Relaxed structures from a DFT study of interstitial H at the coincidence interface of Al3Sc(111) with Si-terminated 3C-SiC(111)

They can include metastable forms and reference structures, such as a clean host or a free molecule. Learned potentials proposed many of the starting structures, and made any amorphous part.

A slab (Al72C52HSc24Si52, net moment 2 μB), relaxed in r2SCAN with the first 42 atoms held:
201
Lattice="11.5584 0 0 -5.7792 10.0099 0 0 0 35.03" pbc="T T F"
Si 0.038 0.011 13.966
Si 3.166 0.738 13.956
Si 6.247 1.494 13.966
Si 9.35 2.297 14.007
Si 0.934 3.042 13.97
Si 4.047 3.822 13.999
Si 7.133 4.646 13.97
Si -1.353 5.386 13.966
Si 1.764 6.127 13.999
Si 4.901 6.952 13.999
Si -3.546 7.731 13.956
Si -0.467 8.432 13.956
Si 2.645 9.213 13.97
C 1.39 1.29 14.541
C 4.519 2.018 14.539
C -3.136 5.917 14.541
C -0.034 6.62 14.539
C 6.227 8.263 14.539
C -2.209 8.97 14.476
C 0.899 9.693 14.541
C 9.83 0.523 14.655
C 7.574 2.768 14.655
C -0.912 3.6 14.655
C 2.263 4.312 14.652
C 5.369 5.163 14.652
C 3.079 7.427 14.652
Al 4.756 1.57 16.538
Al -0.542 6.639 16.538
Al 6.497 8.692 16.538
Al 1.865 1.313 16.568
Al 10.68 1.352 16.554
Al 7.867 1.618 16.554
Al -2.055 3.921 16.554
Sc 6.381 3.928 16.563
Sc 0.688 4.052 16.563
Al -3.393 6.317 16.568
Sc 3.642 8.921 16.563
Al 0.681 9.271 16.568
Al 3.391 4.073 16.657
Al 5.011 6.259 16.657
Al 2.309 6.569 16.657
Sc -2.209 8.97 16.673
H 9.349 2.297 4.994
Si 3.125 0.758 6.498
Si 6.244 1.526 6.501
Si 9.351 2.296 6.478
Si 0.9 3.071 6.507
Si 4.009 3.841 6.5
Si 7.132 4.594 6.505
Si -1.323 5.37 6.504
Si 1.789 6.153 6.499
Si 4.909 6.911 6.499
Si -3.543 7.683 6.499
Si -0.435 8.455 6.501
Si 2.688 9.232 6.501
Si -5.766 10.001 6.505
C 9.795 0.512 7.082
C 1.348 1.278 7.078
C 4.46 2.045 7.071
C 7.584 2.801 7.084
C -0.882 3.575 7.081
C 2.233 4.36 7.079
C 5.353 5.114 7.077
C -3.102 5.888 7.077
C 0.01 6.662 7.076
C 3.132 7.431 7.074
C 6.237 8.202 7.073
C -2.212 8.973 7.071
C 0.904 9.735 7.074
Si 9.799 0.5 8.98
Si 1.347 1.278 8.98
Si 4.459 2.041 8.975
Si 7.571 2.805 8.981
Si -0.876 3.585 8.979
Si 2.235 4.358 8.982
Si 5.349 5.115 8.98
Si -3.103 5.888 8.98
Si 0.012 6.663 8.978
Si 3.133 7.429 8.979
Si 6.239 8.202 8.976
Si -2.21 8.972 8.972
Si 0.907 9.736 8.977
C 4.908 0.243 9.569
C 8.023 1.008 9.584
C -0.432 1.792 9.585
C 2.681 2.564 9.582
C 5.794 3.318 9.583
C 8.899 4.089 9.585
C 0.454 4.868 9.583
C 3.573 5.633 9.589
C 6.675 6.4 9.583
C -1.769 7.172 9.571
C 1.357 7.939 9.582
C 4.464 8.715 9.582
C -3.988 9.489 9.571
Si 4.91 0.235 11.464
Si 8.024 1.012 11.478
Si -0.434 1.792 11.478
Si 2.688 2.557 11.479
Si 5.795 3.31 11.479
Si 8.9 4.087 11.478
Si 0.446 4.87 11.479
Si 3.572 5.634 11.488
Si 6.677 6.408 11.479
Si -1.775 7.173 11.465
Si 1.348 7.936 11.479
Si 4.471 8.721 11.479
Si -3.982 9.493 11.465
C 0.017 0.01 12.07
C 3.135 0.768 12.054
C 6.256 1.513 12.07
C 9.35 2.297 12.103
C 0.894 3.084 12.084
C 4.023 3.842 12.098
C 7.117 4.591 12.084
C -1.341 5.369 12.071
C 1.793 6.138 12.098
C 4.896 6.921 12.098
C -3.556 7.689 12.054
C -0.425 8.444 12.054
C 2.701 9.226 12.084
Al 0.628 2.307 18.893
Sc 3.477 2.301 18.897
Al 6.432 2.31 18.888
Sc 9.351 2.297 18.925
Al 7.926 4.748 18.894
Al -0.737 4.821 18.887
Sc 6.507 7.219 18.896
Sc 0.731 7.384 18.896
Al 2.163 9.848 18.893
Al 5.023 9.772 18.887
Al 2.08 4.807 18.961
Al 5.036 4.755 18.961
Al -2.154 7.299 18.951
Al 3.601 7.341 18.96
Al -3.682 9.76 18.951
Al -0.785 9.853 18.951
Sc 6.467 0.645 21.25
Sc -2.194 5.625 21.25
Sc 0.669 0.624 21.25
Al 3.559 0.628 21.293
Al 9.356 0.623 21.282
Al -0.757 3.137 21.283
Al 2.108 3.135 21.282
Al 5.007 3.127 21.29
Al 7.902 3.132 21.282
Al 0.686 5.648 21.291
Sc 3.574 5.634 21.268
Al 6.47 5.614 21.282
Al -3.641 8.125 21.293
Al -0.753 8.15 21.293
Al 5.03 8.128 21.292
Al 2.143 8.153 21.282
Al -0.762 1.461 23.643
Al 2.124 1.458 23.647
Al 5.02 1.464 23.647
Al 7.908 1.466 23.642
Al -2.201 3.966 23.643
Al 3.574 3.965 23.645
Al -3.643 6.467 23.648
Al -0.759 6.469 23.646
Al 2.13 6.471 23.646
Al 5.022 6.468 23.645
Al -5.094 8.97 23.646
Al 0.685 8.978 23.647
Sc 0.685 3.965 23.655
Sc 6.467 3.966 23.654
Sc -2.204 8.971 23.663
Sc 3.575 8.973 23.655
Sc 3.575 2.298 25.976
Sc 9.355 2.298 25.978
Sc 0.686 7.303 25.977
Sc 6.466 7.303 25.977
Al 0.685 2.327 26.053
Al 6.465 2.325 26.05
Al -0.734 4.787 26.05
Al 2.106 4.786 26.052
Al 5.046 4.786 26.051
Al 7.886 4.786 26.053
Al -2.203 7.331 26.055
Al 3.575 7.333 26.052
Al -3.624 9.791 26.054
Al -0.783 9.793 26.054
Al 2.156 9.791 26.053
Al 4.997 9.792 26.051
Sc 0.686 0.63 28.339
Sc 6.467 0.63 28.338
Sc -2.203 5.634 28.338
Sc 3.577 5.635 28.336
Al 3.577 0.604 28.503
Al 9.357 0.602 28.503
Al -0.734 3.145 28.502
Al 2.11 3.145 28.501
Al 5.044 3.146 28.5
Al 7.888 3.147 28.502
Al 0.689 5.608 28.502
Al 6.468 5.61 28.504
Al -3.624 8.149 28.502
Al 2.153 8.149 28.502
Al -0.78 8.152 28.501
Al 4.998 8.15 28.5

A slab (Al72C52HSc24Si52, net moment 1 μB), relaxed in r2SCAN with the first 42 atoms held:
201
Lattice="11.5584 0 0 -5.7792 10.0099 0 0 0 35.03" pbc="T T F"
Si 0.038 0.011 13.966
Si 3.166 0.738 13.956
Si 6.247 1.494 13.966
Si 9.35 2.297 14.007
Si 0.934 3.042 13.97
Si 4.047 3.822 13.999
Si 7.133 4.646 13.97
Si -1.353 5.386 13.966
Si 1.764 6.127 13.999
Si 4.901 6.952 13.999
Si -3.546 7.731 13.956
Si -0.467 8.432 13.956
Si 2.645 9.213 13.97
C 1.39 1.29 14.541
C 4.519 2.018 14.539
C -3.136 5.917 14.541
C -0.034 6.62 14.539
C 6.227 8.263 14.539
C -2.209 8.97 14.476
C 0.899 9.693 14.541
C 9.83 0.523 14.655
C 7.574 2.768 14.655
C -0.912 3.6 14.655
C 2.263 4.312 14.652
C 5.369 5.163 14.652
C 3.079 7.427 14.652
Al 4.756 1.57 16.538
Al -0.542 6.639 16.538
Al 6.497 8.692 16.538
Al 1.865 1.313 16.568
Al 10.68 1.352 16.554
Al 7.867 1.618 16.554
Al -2.055 3.921 16.554
Sc 6.381 3.928 16.563
Sc 0.688 4.052 16.563
Al -3.393 6.317 16.568
Sc 3.642 8.921 16.563
Al 0.681 9.271 16.568
Al 3.391 4.073 16.657
Al 5.011 6.259 16.657
Al 2.309 6.569 16.657
Sc -2.209 8.97 16.673
Si 3.124 0.758 6.498
Si 6.238 1.525 6.497
Si 9.356 2.297 6.505
Si 0.903 3.071 6.503
Si 4.009 3.841 6.501
Si 7.128 4.599 6.502
Si -1.32 5.377 6.502
Si 1.789 6.153 6.501
Si 4.908 6.91 6.5
Si -3.543 7.683 6.499
Si -0.434 8.456 6.501
Si 2.686 9.226 6.498
Si -5.762 9.995 6.501
C 9.798 0.501 7.078
C 1.346 1.277 7.076
C 4.457 2.045 7.072
C 7.576 2.803 7.077
C -0.875 3.586 7.081
C 2.233 4.359 7.08
C 5.351 5.114 7.079
C -3.101 5.888 7.077
C 0.011 6.665 7.079
C 3.132 7.429 7.076
C 6.238 8.199 7.076
C -2.212 8.973 7.071
C 0.904 9.736 7.072
Si 9.798 0.502 8.979
Si 1.347 1.278 8.979
Si 4.459 2.041 8.976
Si 7.572 2.804 8.979
Si -0.878 3.586 8.982
Si 2.235 4.358 8.982
Si 5.348 5.115 8.982
Si -3.103 5.889 8.979
Si 0.012 6.664 8.979
Si 3.133 7.429 8.98
Si 6.239 8.201 8.978
Si -2.21 8.972 8.972
Si 0.906 9.736 8.976
C 4.908 0.243 9.569
C 8.023 1.009 9.582
C -0.432 1.793 9.583
C 2.68 2.564 9.582
C 5.793 3.318 9.583
C 8.898 4.089 9.583
C 0.456 4.87 9.586
C 3.573 5.633 9.59
C 6.675 6.399 9.583
C -1.769 7.172 9.571
C 1.357 7.94 9.582
C 4.465 8.714 9.584
C -3.988 9.489 9.571
Si 4.91 0.235 11.464
Si 8.024 1.012 11.477
Si -0.434 1.792 11.477
Si 2.688 2.557 11.479
Si 5.795 3.31 11.479
Si 8.9 4.087 11.477
Si 0.447 4.87 11.481
Si 3.571 5.634 11.489
Si 6.677 6.408 11.48
Si -1.775 7.174 11.465
Si 1.348 7.937 11.479
Si 4.471 8.721 11.48
Si -3.982 9.493 11.464
C 0.017 0.01 12.07
C 3.135 0.768 12.054
C 6.256 1.513 12.07
C 9.35 2.297 12.102
C 0.894 3.084 12.084
C 4.023 3.842 12.098
C 7.117 4.591 12.084
C -1.341 5.369 12.07
C 1.793 6.138 12.099
C 4.897 6.921 12.099
C -3.556 7.69 12.055
C -0.425 8.444 12.054
C 2.701 9.226 12.084
Al 0.628 2.306 18.893
Sc 3.477 2.301 18.896
Al 6.431 2.309 18.889
Sc 9.351 2.297 18.924
Al 7.925 4.747 18.894
Al -0.738 4.821 18.886
Sc 6.506 7.218 18.896
Al -2.154 7.299 18.95
Sc 0.731 7.384 18.895
Al -3.682 9.76 18.949
Al 2.163 9.848 18.893
Al 5.022 9.772 18.887
Al 2.078 4.806 18.963
Al 5.036 4.755 18.961
Al 3.601 7.34 18.96
Al -0.786 9.853 18.951
Sc 0.669 0.624 21.249
Sc -2.193 5.625 21.248
Al 3.558 0.628 21.291
Sc 6.465 0.644 21.252
Al 9.354 0.623 21.283
Al -0.756 3.138 21.28
Al 2.108 3.135 21.283
Al 5.006 3.128 21.29
Al 7.901 3.131 21.283
Al 0.686 5.649 21.292
Sc 3.574 5.635 21.268
Al 6.469 5.613 21.281
Al -3.642 8.124 21.29
Al -0.754 8.149 21.292
Al 5.028 8.127 21.291
Al 2.143 8.153 21.282
Al -0.766 1.463 23.64
Al 2.121 1.46 23.644
Al 5.015 1.464 23.645
Al 7.905 1.466 23.642
Al -2.202 3.963 23.639
Al 3.572 3.963 23.642
Al -3.647 6.465 23.64
Al -0.76 6.466 23.643
Al 2.126 6.472 23.643
Al 5.018 6.466 23.645
Al -5.098 8.969 23.638
Al 0.681 8.974 23.644
Sc 0.688 3.967 23.661
Sc 6.461 3.967 23.659
Sc -2.208 8.97 23.66
Sc 3.571 8.968 23.66
Sc 3.568 2.292 25.968
Sc 9.355 2.299 25.979
Al 7.903 4.784 26.023
Sc 0.677 7.301 25.969
Sc 6.465 7.303 25.966
Al 5.003 9.81 26.021
Al 0.685 2.332 26.057
Al 6.459 2.325 26.055
Al -0.731 4.785 26.054
Al 2.121 4.795 26.065
Al 5.044 4.785 26.069
Al -2.209 7.325 26.05
Al 3.572 7.333 26.069
Al -3.632 9.79 26.05
Al -0.794 9.787 26.052
Al 2.153 9.787 26.058
Sc 0.672 0.626 28.334
Sc 6.454 0.624 28.329
Sc -2.214 5.625 28.333
Sc 3.595 5.646 28.375
Al 3.562 0.595 28.51
Al 9.338 0.612 28.513
Al -0.736 3.144 28.509
Al 2.106 3.138 28.506
Al 5.026 3.115 28.497
Al 7.885 3.128 28.512
Al 0.68 5.61 28.508
Al 6.501 5.561 28.457
Al -3.653 8.133 28.476
Al -0.797 8.144 28.507
Al 2.118 8.15 28.499
Al 4.971 8.205 28.452
H 5.145 6.538 29.32

A slab (Al72C52HSc24Si52, net moment 1 μB), relaxed in r2SCAN with the first 42 atoms held:
201
Lattice="11.5584 0 0 -5.7792 10.0099 0 0 0 35.03" pbc="T T F"
Si 0.038 0.011 13.966
Si 3.166 0.738 13.956
Si 6.247 1.494 13.966
Si 9.35 2.297 14.007
Si 0.934 3.042 13.97
Si 4.047 3.822 13.999
Si 7.133 4.646 13.97
Si -1.353 5.386 13.966
Si 1.764 6.127 13.999
Si 4.901 6.952 13.999
Si -3.546 7.731 13.956
Si -0.467 8.432 13.956
Si 2.645 9.213 13.97
C 1.39 1.29 14.541
C 4.519 2.018 14.539
C -3.136 5.917 14.541
C -0.034 6.62 14.539
C 6.227 8.263 14.539
C -2.209 8.97 14.476
C 0.899 9.693 14.541
C 9.83 0.523 14.655
C 7.574 2.768 14.655
C -0.912 3.6 14.655
C 2.263 4.312 14.652
C 5.369 5.163 14.652
C 3.079 7.427 14.652
Al 4.756 1.57 16.538
Al -0.542 6.639 16.538
Al 6.497 8.692 16.538
Al 1.865 1.313 16.568
Al 10.68 1.352 16.554
Al 7.867 1.618 16.554
Al -2.055 3.921 16.554
Sc 6.381 3.928 16.563
Sc 0.688 4.052 16.563
Al -3.393 6.317 16.568
Sc 3.642 8.921 16.563
Al 0.681 9.271 16.568
Al 3.391 4.073 16.657
Al 5.011 6.259 16.657
Al 2.309 6.569 16.657
Sc -2.209 8.97 16.673
Si 3.124 0.758 6.498
Si 6.238 1.525 6.497
Si 9.356 2.296 6.506
Si 0.903 3.071 6.503
Si 4.009 3.841 6.501
Si 7.128 4.599 6.502
Si -1.32 5.377 6.503
Si 1.789 6.153 6.501
Si 4.908 6.91 6.5
Si -3.543 7.683 6.499
Si -0.434 8.456 6.501
Si 2.686 9.226 6.498
Si -5.762 9.995 6.501
C 9.798 0.501 7.078
C 1.347 1.277 7.077
C 4.457 2.045 7.072
C 7.576 2.803 7.077
C -0.875 3.586 7.081
C 2.233 4.359 7.08
C 5.352 5.114 7.079
C -3.101 5.888 7.077
C 0.012 6.665 7.079
C 3.132 7.429 7.076
C 6.238 8.199 7.076
C -2.212 8.973 7.071
C 0.904 9.736 7.073
Si 9.799 0.502 8.98
Si 1.347 1.277 8.979
Si 4.459 2.041 8.976
Si 7.573 2.804 8.979
Si -0.878 3.586 8.982
Si 2.235 4.357 8.983
Si 5.349 5.115 8.982
Si -3.103 5.889 8.979
Si 0.012 6.664 8.98
Si 3.133 7.428 8.98
Si 6.239 8.201 8.978
Si -2.21 8.972 8.973
Si 0.907 9.736 8.976
C 4.908 0.243 9.569
C 8.024 1.008 9.582
C -0.432 1.793 9.583
C 2.68 2.564 9.582
C 5.793 3.318 9.584
C 8.898 4.089 9.583
C 0.456 4.87 9.586
C 3.573 5.633 9.59
C 6.675 6.399 9.583
C -1.769 7.172 9.571
C 1.357 7.939 9.582
C 4.465 8.714 9.584
C -3.988 9.489 9.571
Si 4.91 0.235 11.464
Si 8.025 1.012 11.477
Si -0.434 1.792 11.477
Si 2.688 2.557 11.479
Si 5.795 3.309 11.479
Si 8.9 4.087 11.477
Si 0.447 4.87 11.481
Si 3.571 5.634 11.489
Si 6.677 6.408 11.48
Si -1.775 7.173 11.465
Si 1.348 7.937 11.479
Si 4.471 8.721 11.48
Si -3.982 9.493 11.465
C 0.017 0.01 12.07
C 3.135 0.768 12.054
C 6.256 1.513 12.07
C 9.35 2.297 12.102
C 0.894 3.084 12.084
C 4.023 3.842 12.098
C 7.117 4.591 12.084
C -1.341 5.368 12.07
C 1.794 6.138 12.099
C 4.897 6.921 12.099
C -3.556 7.689 12.055
C -0.425 8.444 12.054
C 2.701 9.226 12.084
Al 0.629 2.307 18.892
Sc 3.477 2.302 18.898
Al 6.431 2.31 18.887
Sc 9.351 2.297 18.925
Al 7.925 4.748 18.893
Al -0.737 4.821 18.886
Sc 6.507 7.22 18.897
Sc 0.731 7.385 18.896
Al 2.163 9.848 18.892
Al 5.024 9.773 18.886
Al 2.08 4.808 18.96
Al 5.036 4.756 18.96
Al -2.154 7.298 18.951
Al 3.601 7.341 18.959
Al -3.681 9.76 18.95
Al -0.786 9.853 18.95
Sc 0.669 0.625 21.248
Sc 6.466 0.646 21.248
Al 3.559 0.628 21.294
Al 9.356 0.626 21.284
Al -0.755 3.138 21.279
Al 2.108 3.137 21.28
Al 5.007 3.13 21.289
Al 7.9 3.133 21.279
Sc -2.194 5.623 21.251
Sc 3.574 5.638 21.266
Al 6.47 5.617 21.28
Al 0.686 5.651 21.29
Al -3.641 8.125 21.293
Al 5.031 8.129 21.291
Al -0.754 8.15 21.294
Al 2.142 8.154 21.282
Al -0.759 1.463 23.645
Al 2.122 1.458 23.646
Al 5.021 1.465 23.645
Al 7.904 1.468 23.644
Al -2.201 3.961 23.643
Sc 0.685 3.966 23.647
Al 3.574 3.964 23.643
Sc 6.466 3.968 23.646
Al -3.645 6.468 23.65
Al -0.758 6.47 23.649
Al 2.127 6.473 23.645
Al 5.025 6.469 23.643
Al -5.093 8.969 23.644
Al 0.684 8.976 23.645
Sc -2.204 8.972 23.665
Sc 3.575 8.973 23.653
Al 0.687 2.335 26.047
Sc 3.575 2.291 25.976
Al 6.462 2.333 26.043
Sc 9.355 2.299 25.99
Al -0.733 4.788 26.045
Al 2.111 4.785 26.041
Al 5.04 4.785 26.039
Al 7.883 4.788 26.047
Al -2.204 7.33 26.05
Sc 0.693 7.3 25.988
Al 3.575 7.347 26.035
Sc 6.459 7.299 25.987
Al 2.148 9.806 26.029
Al 5.004 9.807 26.027
Al -3.629 9.787 26.053
Al -0.778 9.789 26.052
Sc 0.685 0.64 28.331
Sc 6.467 0.639 28.33
Sc -2.203 5.638 28.329
Sc 3.577 5.678 28.325
Al 3.576 0.621 28.51
Al 9.355 0.597 28.486
Al -0.736 3.148 28.508
Al 2.111 3.156 28.499
Al 5.042 3.156 28.499
Al 7.889 3.15 28.505
Al 0.674 5.593 28.484
Al 6.481 5.596 28.486
Al -3.612 8.156 28.517
Al -0.793 8.16 28.514
Al 2.059 8.175 28.489
Al 5.089 8.176 28.484
H 3.574 7.459 29.297

A slab (Al72C52HSc24Si52, net moment 11.8 μB), relaxed in r2SCAN with the first 42 atoms held:
201
Lattice="11.5584 0 0 -5.7792 10.0099 0 0 0 35.03" pbc="T T F"
Si 0.038 0.011 13.966
Si 3.166 0.738 13.956
Si 6.247 1.494 13.966
Si 9.35 2.297 14.007
Si 0.934 3.042 13.97
Si 4.047 3.822 13.999
Si 7.133 4.646 13.97
Si -1.353 5.386 13.966
Si 1.764 6.127 13.999
Si 4.901 6.952 13.999
Si -3.546 7.731 13.956
Si -0.467 8.432 13.956
Si 2.645 9.213 13.97
C 1.39 1.29 14.541
C 4.519 2.018 14.539
C -3.136 5.917 14.541
C -0.034 6.62 14.539
C 6.227 8.263 14.539
C -2.209 8.97 14.476
C 0.899 9.693 14.541
C 9.83 0.523 14.655
C 7.574 2.768 14.655
C -0.912 3.6 14.655
C 2.263 4.312 14.652
C 5.369 5.163 14.652
C 3.079 7.427 14.652
Al 4.756 1.57 16.538
Al -0.542 6.639 16.538
Al 6.497 8.692 16.538
Al 1.865 1.313 16.568
Al 10.68 1.352 16.554
Al 7.867 1.618 16.554
Al -2.055 3.921 16.554
Sc 6.381 3.928 16.563
Sc 0.688 4.052 16.563
Al -3.393 6.317 16.568
Sc 3.642 8.921 16.563
Al 0.681 9.271 16.568
Al 3.391 4.073 16.657
Al 5.011 6.259 16.657
Al 2.309 6.569 16.657
Sc -2.209 8.97 16.673
H 9.35 2.297 4.99
Si 3.125 0.759 6.492
Si 6.24 1.526 6.498
Si 9.35 2.297 6.475
Si 0.9 3.072 6.499
Si 4.013 3.837 6.495
Si 7.125 4.601 6.499
Si -1.321 5.376 6.498
Si 1.794 6.149 6.495
Si 4.905 6.915 6.495
Si -3.543 7.685 6.492
Si -0.428 8.457 6.492
Si 2.687 9.227 6.499
Si -5.765 9.998 6.498
C 9.795 0.51 7.078
C 1.348 1.275 7.077
C 4.459 2.041 7.076
C 7.58 2.804 7.078
C -0.884 3.576 7.078
C 2.236 4.354 7.081
C 5.347 5.117 7.081
C -3.101 5.888 7.077
C 0.015 6.661 7.076
C 3.13 7.43 7.081
C 6.238 8.199 7.076
C -2.209 8.97 7.069
C 0.907 9.738 7.077
Si 9.799 0.5 8.977
Si 1.348 1.276 8.98
Si 4.459 2.039 8.979
Si 7.569 2.806 8.977
Si -0.877 3.584 8.977
Si 2.236 4.355 8.983
Si 5.346 5.117 8.983
Si -3.102 5.887 8.98
Si 0.014 6.662 8.979
Si 3.131 7.429 8.983
Si 6.24 8.2 8.979
Si -2.208 8.97 8.972
Si 0.908 9.738 8.98
C 4.908 0.242 9.57
C 8.024 1.01 9.583
C -0.431 1.792 9.583
C 2.681 2.562 9.583
C 5.793 3.318 9.583
C 8.899 4.089 9.582
C 0.455 4.867 9.583
C 3.571 5.634 9.591
C 6.675 6.399 9.583
C -1.768 7.171 9.57
C 1.356 7.94 9.583
C 4.465 8.715 9.583
C -3.987 9.488 9.57
Si 4.91 0.235 11.465
Si 8.025 1.013 11.477
Si -0.434 1.792 11.477
Si 2.688 2.557 11.48
Si 5.795 3.31 11.479
Si 8.9 4.087 11.477
Si 0.446 4.87 11.479
Si 3.571 5.634 11.49
Si 6.677 6.407 11.48
Si -1.775 7.173 11.465
Si 1.348 7.937 11.48
Si 4.471 8.721 11.479
Si -3.982 9.493 11.465
C 0.017 0.01 12.069
C 3.135 0.768 12.054
C 6.256 1.513 12.069
C 9.35 2.297 12.102
C 0.894 3.084 12.083
C 4.023 3.842 12.098
C 7.117 4.591 12.083
C -1.341 5.368 12.069
C 1.793 6.138 12.098
C 4.896 6.921 12.098
C -3.556 7.689 12.054
C -0.426 8.444 12.054
C 2.701 9.226 12.083
Al 0.628 2.307 18.894
Sc 3.477 2.301 18.897
Al 6.431 2.31 18.889
Sc 9.351 2.298 18.924
Al 7.925 4.748 18.894
Al -0.738 4.821 18.887
Sc 6.506 7.219 18.896
Sc 0.731 7.384 18.896
Al 2.162 9.848 18.893
Al 5.022 9.772 18.888
Al 2.079 4.807 18.961
Al 5.036 4.755 18.961
Al -2.154 7.3 18.951
Al 3.601 7.341 18.961
Al -3.682 9.76 18.951
Al -0.786 9.853 18.951
Sc -2.194 5.625 21.25
Sc 0.668 0.624 21.25
Al 3.558 0.628 21.293
Sc 6.466 0.645 21.25
Al 9.355 0.623 21.282
Al -0.757 3.138 21.283
Al 2.107 3.135 21.282
Al 5.006 3.127 21.29
Al 7.901 3.133 21.282
Al 0.686 5.648 21.291
Sc 3.573 5.634 21.268
Al 6.469 5.614 21.282
Al -3.642 8.125 21.293
Al 5.029 8.128 21.292
Al -0.754 8.15 21.294
Al 2.142 8.153 21.282
Al -0.763 1.461 23.644
Al 2.123 1.459 23.648
Al 5.018 1.465 23.647
Al 7.906 1.467 23.642
Al -2.202 3.966 23.643
Al 3.572 3.965 23.646
Al -3.645 6.467 23.648
Al -0.76 6.469 23.646
Al 2.129 6.471 23.646
Al 5.021 6.468 23.645
Al -5.095 8.97 23.646
Al 0.683 8.978 23.647
Sc 0.684 3.965 23.655
Sc 6.466 3.966 23.654
Sc -2.205 8.972 23.664
Sc 3.574 8.973 23.655
Sc 3.574 2.298 25.976
Sc 9.354 2.298 25.979
Sc 0.685 7.304 25.977
Sc 6.465 7.303 25.977
Al 0.684 2.327 26.054
Al 6.463 2.326 26.051
Al -0.736 4.787 26.051
Al 2.104 4.786 26.052
Al 5.044 4.786 26.051
Al 7.884 4.787 26.053
Al -2.205 7.331 26.055
Al 3.574 7.333 26.052
Al -3.626 9.792 26.054
Al -0.784 9.793 26.055
Al 2.154 9.791 26.053
Al 4.995 9.793 26.051
Sc 0.684 0.631 28.339
Sc 6.465 0.631 28.338
Sc -2.204 5.634 28.339
Sc 3.575 5.636 28.336
Al 3.576 0.605 28.504
Al 9.355 0.603 28.503
Al -0.735 3.146 28.502
Al 2.109 3.146 28.501
Al 5.042 3.146 28.5
Al 7.886 3.148 28.502
Al 0.688 5.609 28.502
Al 6.466 5.611 28.504
Al -3.626 8.149 28.502
Al 2.151 8.15 28.502
Al -0.781 8.152 28.5
Al 4.997 8.151 28.5
